Relaxed surfaces of Na2Si2Se5 (Cmcm)

Miller indices refer to the conventional cell with roughly a = 13.4 Å, b = 13.3 Å, c = 11.0 Å. A slab's termination, or an adsorbate's site, needn't be the most stable one. Unless it was free, the lattice is the bulk crystal's, which may come from another functional.

A (110) slab (16 Na, 40 Se and 16 Si atoms), relaxed in r2SCAN+rVV10:
72
Lattice="9.3392 0 0 0 10.8527 0 0 0 32.1034" pbc="T T F"
Na 3.358 2.713 7.981
Se 1.191 8.14 8.043
Se 1.066 0.904 8.3
Se 6.411 2.713 8.317
Se 1.066 4.523 8.3
Na 7.64 0.005 8.393
Na 7.64 5.422 8.393
Se 4.296 6.214 8.744
Se 4.296 10.065 8.744
Si 2.036 6.319 9.126
Si 2.036 9.96 9.126
Se 7.327 8.14 9.261
Si 5.151 8.14 9.651
Si 6.118 2.713 10.508
Na 0.493 2.713 10.725
Se 3.879 2.713 10.904
Se 7.139 0.845 11.384
Se 7.139 4.582 11.384
Se 1.585 6.292 11.391
Se 1.585 9.987 11.391
Se 4.886 8.14 11.922
Na 8.343 8.14 12.092
Si 2.642 8.14 12.261
Si 3.592 2.713 13.16
Se 1.439 2.713 13.598
Si 6.694 0.885 13.65
Si 6.694 4.541 13.65
Se 4.449 0.811 14.105
Se 4.449 4.615 14.105
Se 2.289 8.14 14.435
Se 7.651 2.713 14.609
Se 7.606 6.335 14.552
Se 7.606 9.944 14.552
Na 1.108 5.454 14.68
Na 1.108 10.825 14.68
Na 5.174 8.14 15.258
Na 3.396 2.713 16.846
Na 7.462 0.027 17.424
Na 7.462 5.399 17.424
Se 0.919 8.14 17.494
Se 0.964 0.909 17.552
Se 0.964 4.518 17.552
Se 6.28 2.713 17.668
Se 4.121 6.238 17.998
Se 4.121 10.041 17.998
Si 1.876 6.312 18.453
Se 7.131 8.14 18.505
Si 1.876 9.967 18.453
Si 4.978 8.14 18.943
Si 5.927 2.713 19.842
Na 0.227 2.713 20.011
Se 3.684 2.713 20.182
Se 6.985 0.866 20.713
Se 6.985 4.561 20.713
Se 1.431 6.271 20.719
Se 1.431 10.008 20.719
Se 4.691 8.14 21.2
Na 8.077 8.14 21.378
Si 2.452 8.14 21.596
Si 3.419 2.713 22.452
Se 1.243 2.713 22.842
Si 6.534 0.893 22.978
Si 6.534 4.534 22.978
Se 4.274 0.788 23.359
Se 4.274 4.639 23.359
Na 0.93 5.431 23.71
Na 0.93 10.848 23.71
Se 7.504 6.33 23.804
Se 2.159 8.14 23.787
Se 7.504 9.949 23.804
Se 7.379 2.713 24.061
Na 5.212 8.14 24.122

A (111) slab (16 Na, 40 Se and 16 Si atoms), relaxed in r2SCAN+rVV10:
72
Lattice="9.3392 0 0 0.1923 14.3166 0 0 0 31.4607" pbc="T T F"
Se 6.823 9.207 8.11
Na 4.056 9.96 8.372
Se 7.463 5.771 9.189
Se 1.347 10.618 9.191
Si 6.417 7.742 9.697
Se 4.15 7.415 9.882
Na 7.894 11.253 9.943
Na 0.573 7.888 10.354
Se 7.89 2.372 10.462
Se 4.541 11.717 10.694
Si 6.998 4.309 10.919
Si 2.276 11.493 11.004
Na 1.238 3.019 11.205
Se 4.722 3.971 11.235
Se 1.421 13.586 11.373
Si 3.848 6.034 11.682
Se 7.261 8.647 11.652
Se 1.686 5.774 12.024
Se 7.596 12.698 12.424
Se 1.786 10.01 12.693
Si 5.423 12.483 12.687
Se 7.866 5.119 12.886
Na 7.643 1.258 13.145
Se 4.373 0.218 13.218
Si 6.886 7.116 13.338
Si 2.306 14.228 13.39
Se 4.624 6.9 13.655
Se 1.214 1.866 13.897
Se 5.071 10.959 14.342
Na 3.67 3.679 14.483
Si 2.822 10.814 14.592
Na 8.538 10.875 14.611
Na 1.273 7.124 14.678
Se 1.79 12.8 15.119
Se 6.564 3.104 15.244
Se 7.765 7.914 15.2
Se 2.39 9.397 16.217
Se 1.19 4.587 16.261
Se 7.357 14.018 16.341
Na 7.681 5.377 16.782
Na 0.416 1.626 16.85
Si 6.133 1.687 16.869
Na 5.285 8.822 16.977
Se 3.883 1.542 17.119
Se 7.741 10.635 17.564
Se 4.33 5.601 17.805
Si 2.068 5.385 18.123
Si 6.841 12.59 18.071
Se 4.582 12.283 18.242
Na 1.312 11.244 18.315
Se 1.089 7.383 18.575
Si 3.531 0.018 18.774
Se 7.168 2.491 18.767
Se 1.551 14.12 19.036
Se 7.269 6.728 19.437
Se 1.693 3.855 19.809
Si 5.107 6.467 19.778
Se 7.726 13.232 20.088
Se 4.232 8.531 20.226
Na 7.717 9.482 20.256
Si 6.679 1.009 20.457
Si 1.957 8.192 20.542
Se 4.414 0.785 20.767
Se 1.065 10.129 20.999
Na 8.382 4.613 21.107
Na 1.061 1.248 21.518
Se 4.804 5.086 21.579
Si 2.538 4.759 21.764
Se 7.608 1.884 22.269
Se 1.492 6.731 22.272
Na 4.899 2.541 23.089
Se 2.132 3.294 23.351

A (100) slab (16 Na, 40 Se and 16 Si atoms), relaxed in r2SCAN+rVV10:
72
Lattice="10.8527 0 0 0 13.0709 0 0 0 30.8166" pbc="T T F"
Na 0 0 8.225
Na 5.426 0 8.225
Se 2.713 0.655 8.47
Se 8.14 12.416 8.47
Si 8.14 0.715 10.244
Se 6.257 2.018 10.176
Se 10.022 2.018 10.176
Se 0.831 11.053 10.176
Se 4.596 11.053 10.176
Si 2.713 12.355 10.244
Na 2.713 3.073 10.393
Na 8.14 9.998 10.393
Se 8.14 4.683 11.913
Se 2.713 8.388 11.913
Se 2.713 0.656 12.058
Si 6.323 3.315 12.098
Si 9.956 3.315 12.098
Si 0.897 9.756 12.098
Si 4.529 9.756 12.098
Se 8.14 12.415 12.058
Se 0.925 4.526 12.155
Se 4.501 4.526 12.155
Se 6.352 8.545 12.155
Se 9.927 8.545 12.155
Si 8.14 0.673 13.909
Si 2.713 12.398 13.909
Se 6.277 2.004 13.987
Se 10.002 2.004 13.987
Se 0.85 11.067 13.987
Se 4.576 11.067 13.987
Na 0 6.535 14.063
Na 5.426 6.535 14.063
Na 2.713 3.323 14.363
Na 8.14 9.748 14.363
Se 8.14 5.931 15.123
Se 2.713 7.14 15.123
Se 2.713 0.605 15.694
Se 8.14 12.466 15.694
Na 8.14 3.213 16.453
Na 2.713 9.858 16.453
Na 0 0 16.753
Na 5.426 0 16.753
Se 0.85 4.531 16.83
Se 4.576 4.531 16.83
Se 6.277 8.54 16.83
Se 10.002 8.54 16.83
Si 2.713 5.862 16.908
Si 8.14 7.209 16.908
Se 6.352 2.009 18.661
Se 9.927 2.009 18.661
Si 0.897 3.22 18.718
Si 4.529 3.22 18.718
Si 6.323 9.851 18.718
Si 9.956 9.851 18.718
Se 0.925 11.062 18.661
Se 4.501 11.062 18.661
Se 8.14 5.879 18.759
Se 2.713 7.192 18.759
Se 2.713 1.853 18.903
Se 8.14 11.218 18.903
Na 8.14 3.463 20.424
Na 2.713 9.608 20.424
Se 0.831 4.518 20.641
Se 4.596 4.518 20.641
Si 2.713 5.82 20.573
Si 8.14 7.251 20.573
Se 6.257 8.553 20.641
Se 10.022 8.553 20.641
Se 8.14 5.881 22.346
Se 2.713 7.19 22.346
Na 0 6.535 22.592
Na 5.426 6.535 22.592

A (310) slab (24 Na, 60 Se and 24 Si atoms), relaxed in r2SCAN+rVV10 with the first 68 atoms held:
108
Lattice="10.8527 0 0 0 20.7103 0 0 0 32.0691" pbc="T T F"
Se 8.14 1.433 12.068
Se 2.713 9.891 12.404
Se 8.14 8.742 12.795
Na 2.713 12.905 12.806
Na 2.713 6.036 12.907
Si 0.885 19.805 12.863
Si 4.542 19.805 12.863
Se 6.254 4.598 13.003
Se 10.025 4.598 13.003
Si 8.14 3.321 13.332
Se 2.713 18.518 13.301
Se 6.34 18.591 13.277
Se 9.939 18.591 13.277
Se 6.254 11.707 13.607
Se 10.025 11.707 13.607
Si 2.713 2.14 13.734
Si 8.14 10.494 14.125
Se 0.828 0.927 14.252
Se 4.599 0.927 14.252
Si 2.713 9.313 14.527
Se 0.914 14.754 14.582
Se 4.513 14.754 14.582
Se 8.14 14.827 14.557
Se 0.828 8.036 14.856
Se 4.599 8.036 14.856
Na 8.14 6.598 14.952
Si 6.311 13.54 14.995
Si 9.968 13.54 14.995
Se 2.713 3.893 15.063
Na 8.14 20.44 15.053
Se 8.14 2.743 15.455
Se 2.713 11.201 15.791
Na 0 17.319 15.831
Na 5.426 17.319 15.831
Na 0 3.651 16.238
Na 5.426 3.651 16.238
Se 8.14 9.769 16.278
Se 2.713 18.227 16.615
Na 2.713 0.531 17.016
Se 8.14 17.078 17.006
Si 0.885 7.43 17.074
Si 4.542 7.43 17.074
Na 2.713 14.372 17.118
Se 6.254 12.934 17.213
Se 10.025 12.934 17.213
Se 2.713 6.143 17.512
Se 6.34 6.217 17.487
Se 9.939 6.217 17.487
Si 8.14 11.657 17.542
Se 6.254 20.043 17.817
Se 10.025 20.043 17.817
Si 2.713 10.476 17.944
Si 8.14 18.831 18.335
Se 0.828 9.263 18.462
Se 4.599 9.263 18.462
Si 2.713 17.649 18.737
Se 0.914 2.38 18.793
Se 4.513 2.38 18.793
Se 8.14 2.453 18.768
Se 0.828 16.372 19.067
Se 4.599 16.372 19.067
Si 6.311 1.166 19.206
Si 9.968 1.166 19.206
Na 8.14 14.934 19.162
Na 8.14 8.066 19.264
Se 2.713 12.229 19.274
Se 8.14 11.079 19.665
Se 2.713 19.537 20.001
Na 5.429 0.915 8.116
Na 10.85 0.915 8.116
Se 2.713 1.667 8.153
Se 8.14 0.346 8.623
Na 2.713 4.568 9.236
Se 6.256 3.398 9.418
Se 10.023 3.398 9.418
Si 8.14 2.18 9.91
Se 8.14 6.476 10.203
Si 2.713 0.931 10.27
Se 0.888 6.49 10.449
Se 4.539 6.49 10.449
Se 0.843 20.373 10.624
Se 4.583 20.373 10.624
Si 6.318 5.253 10.806
Si 9.961 5.253 10.806
Na 8.14 19.32 11.158
Se 2.713 2.809 11.557
Na 0.013 8.852 11.993
Na 5.413 8.852 11.993
Na 5.44 12.118 20.076
Na 10.839 12.118 20.076
Se 8.14 18.162 20.512
Na 2.713 1.65 20.911
Si 0.891 15.718 21.263
Si 4.535 15.718 21.263
Se 6.269 0.597 21.446
Se 10.01 0.597 21.446
Se 6.314 14.48 21.62
Se 9.965 14.48 21.62
Si 8.14 20.039 21.799
Se 2.713 14.495 21.866
Si 2.713 18.79 22.159
Se 0.83 17.573 22.651
Se 4.596 17.573 22.651
Na 8.14 16.402 22.833
Se 2.713 20.624 23.447
Se 8.14 19.303 23.916
Na 0.002 20.055 23.954
Na 5.424 20.055 23.954
